Relaxed surfaces of LaC2 (Immm)

Miller indices refer to the conventional cell with roughly a = 3.9 Å, b = 6.7 Å, c = 11.2 Å. A slab's termination, or an adsorbate's site, needn't be the most stable one. Unless it was free, the lattice is the bulk crystal's, which may come from another functional.

A (121) slab (30 C and 15 La atoms), relaxed in r2SCAN+rVV10:
45
Lattice="6.8161 0 0 -1.2576 8.6322 0 0 0 26.5599" pbc="T T F"
C 0.263 2.737 8.088
La 1.134 5.184 8.075
C 1.485 2.21 8.236
La 6.725 0.011 8.42
C 5.681 5.771 8.384
C 4.421 6.225 8.395
C 3.338 6.954 8.467
C 2.561 1.565 8.636
La 4.68 3.146 8.884
La 2.042 8.224 10.295
C 5.415 1.286 10.485
C 1.384 5.513 10.587
C 2.567 4.913 10.711
C 6.41 0.515 10.917
La 1.125 2.687 10.86
C -0.507 8.495 11.002
C 3.602 4.17 11.082
La 5.696 5.861 11.276
La 4.404 2.318 12.818
C -0.281 4.022 13.009
C 2.454 8.306 12.992
C 3.629 7.688 13.145
La 2.174 5.467 13.28
C 0.719 3.245 13.415
C 1.895 2.627 13.568
C 4.63 6.912 13.551
La -0.055 8.615 13.742
La 5.468 5.072 15.284
C 0.746 6.764 15.478
C 6.012 1.786 15.643
C 4.855 2.439 15.558
La 3.223 8.247 15.7
C 1.781 6.021 15.849
C 2.964 5.42 15.972
C 0.191 1.015 16.075
La 2.306 2.71 16.265
La -0.332 7.788 17.676
C 3.044 0.736 17.924
La 5.697 2.29 18.14
C 1.01 3.98 18.093
C -0.073 4.709 18.165
C 5.484 5.162 18.176
C 4.121 0.091 18.324
La 3.214 5.75 18.485
C 4.085 8.197 18.472

A (110) slab (48 C and 24 La atoms), relaxed in r2SCAN+rVV10:
72
Lattice="6.8161 0 0 -2.1268 12.8002 0 0 0 29.0363" pbc="T T F"
La -2.028 12.608 8.055
C 4.451 4.348 8.49
C 4.152 3.071 8.583
C 4.887 10.135 8.683
C -0.676 10.603 8.654
C 0.308 11.505 8.708
C 4.947 5.53 8.764
La -0.039 3.838 9.508
La -1.234 7.728 9.533
La 3.346 1.047 9.635
La 2.433 10.095 9.608
C 0.758 1.243 10.192
C 1.028 6.052 10.273
C 1.986 6.973 10.303
C 3.37 12.412 10.313
C 6.451 0.55 10.417
C 3.13 7.644 10.421
La 3.447 4.902 10.968
La -1.032 11.225 11.281
C 4.874 2.765 11.885
C 5.874 3.645 11.92
C 3.733 2.102 12.033
C 0.437 9.153 11.981
C -0.731 8.517 12.053
C 1.424 10.041 12.083
La 1.196 2.152 12.801
La -0.084 6.013 12.812
La 3.571 8.524 12.902
La 2.291 12.384 12.904
C 2.035 4.517 13.596
C 4.223 5.995 13.614
C 3.046 5.375 13.651
C 4.437 10.891 13.741
C -0.239 12.437 13.663
C -1.389 11.78 13.813
La 4.493 3.313 14.462
La 0.073 9.664 14.574
C 5.955 1.197 15.224
C 0.129 2.085 15.295
C 4.805 0.539 15.373
C 0.343 6.981 15.423
C 1.521 7.601 15.385
C 2.531 8.459 15.44
La 2.275 0.592 16.132
La 0.995 4.453 16.134
La 4.65 6.963 16.225
La 3.371 10.824 16.235
C 3.142 2.935 16.953
C 5.298 4.46 16.983
C 0.833 10.875 17.003
C 4.129 3.823 17.055
C -1.308 9.331 17.117
C -0.308 10.212 17.151
La 5.598 1.752 17.756
La 1.119 8.075 18.068
C 1.436 5.332 18.616
C -1.885 12.427 18.619
C 1.196 0.565 18.724
C 2.58 6.003 18.733
C 3.538 6.924 18.763
C 3.808 11.733 18.845
La 2.133 2.882 19.428
La 1.221 11.93 19.402
La 5.8 5.248 19.503
La 4.605 9.139 19.528
C 4.258 1.472 20.328
C -0.381 7.446 20.272
C 5.242 2.374 20.383
C -0.321 2.842 20.353
C 0.115 8.629 20.546
C 0.415 9.905 20.453
La 6.594 0.368 20.981

A (011) slab (18 C and 9 La atoms), relaxed in r2SCAN+rVV10:
27
Lattice="3.8496 0 0 1.9248 6.5387 0 0 0 31.4857" pbc="T T F"
C 1.925 0.29 8.041
La 1.925 2.886 8.362
C 3.85 5.57 8.359
C 3.85 4.397 9.054
La 1.925 6.523 9.917
C 1.925 2.028 10.705
C 1.925 0.964 11.509
La 3.85 3.671 11.724
C 3.85 6.276 12.014
C 1.925 3.794 13.639
La 1.925 6.412 14.004
C 1.925 2.572 14.168
C 1.925 1.52 14.984
La 3.85 3.528 15.743
C 1.925 5.536 16.502
C 1.925 4.484 17.317
La 1.925 0.644 17.482
C 1.925 3.262 17.846
C 3.85 0.78 19.471
La 3.85 3.385 19.762
C 1.925 6.092 19.977
C 1.925 5.028 20.781
La 1.925 0.533 21.569
C 3.85 2.659 22.432
C 3.85 1.486 23.127
La 1.925 4.17 23.124
C 3.85 0.227 23.445

A (120) slab (48 C and 24 La atoms), relaxed in r2SCAN+rVV10:
72
Lattice="10.2671 0 0 0 11.175 0 0 0 24.7708" pbc="T T F"
C 6.906 5.587 7.849
C 1.906 4.269 8.036
C 6.975 4.266 7.983
C 2.054 5.587 7.999
La 9.7 5.587 8.017
C 1.906 6.906 8.036
C 6.975 6.909 7.983
La 4.462 3.477 8.131
La 4.462 7.698 8.131
C 0.096 0 9.136
C 5.403 0 9.079
C 5.249 1.324 9.085
C 5.249 9.851 9.085
La 2.764 0 9.322
C 0.211 1.314 9.287
La 8.033 2.241 9.263
La 8.033 8.934 9.263
C 0.211 9.861 9.287
La 1.457 3.328 10.421
C 9.194 4.268 10.404
C 4.014 5.587 10.372
C 9.194 6.907 10.404
La 1.457 7.847 10.421
C 4.119 4.268 10.523
La 6.659 5.587 10.519
C 4.119 6.907 10.523
C 9.295 5.587 10.566
C 7.566 0 11.589
C 2.561 1.316 11.726
C 7.676 1.323 11.717
C 2.561 9.859 11.726
C 7.676 9.852 11.717
La 10.229 0 11.772
La 5.128 2.213 11.759
La 5.128 8.962 11.759
C 2.656 0 11.892
C 1.034 5.587 12.878
La 8.829 3.374 13.012
C 1.129 4.271 13.045
La 3.728 5.587 12.998
C 1.129 6.904 13.045
La 8.829 7.801 13.012
C 6.281 4.265 13.054
C 6.281 6.91 13.054
C 6.391 5.587 13.182
C 4.662 0 14.205
C 9.838 1.32 14.248
C 9.838 9.855 14.248
La 7.298 0 14.252
La 2.233 2.259 14.349
La 2.233 8.916 14.349
C 9.943 0 14.399
C 4.764 1.319 14.367
C 4.764 9.856 14.367
La 0.926 5.587 15.448
La 5.924 3.347 15.508
C 3.479 4.273 15.483
C 3.479 6.902 15.483
La 5.924 7.828 15.508
C 3.594 5.587 15.635
C 8.708 4.264 15.685
C 8.554 5.587 15.692
C 8.708 6.911 15.685
La 9.495 2.11 16.64
La 9.495 9.065 16.64
C 1.784 1.319 16.735
C 1.784 9.856 16.735
C 1.636 0 16.771
La 4.257 0 16.754
C 6.982 1.322 16.788
C 6.982 9.853 16.788
C 7.051 0 16.921
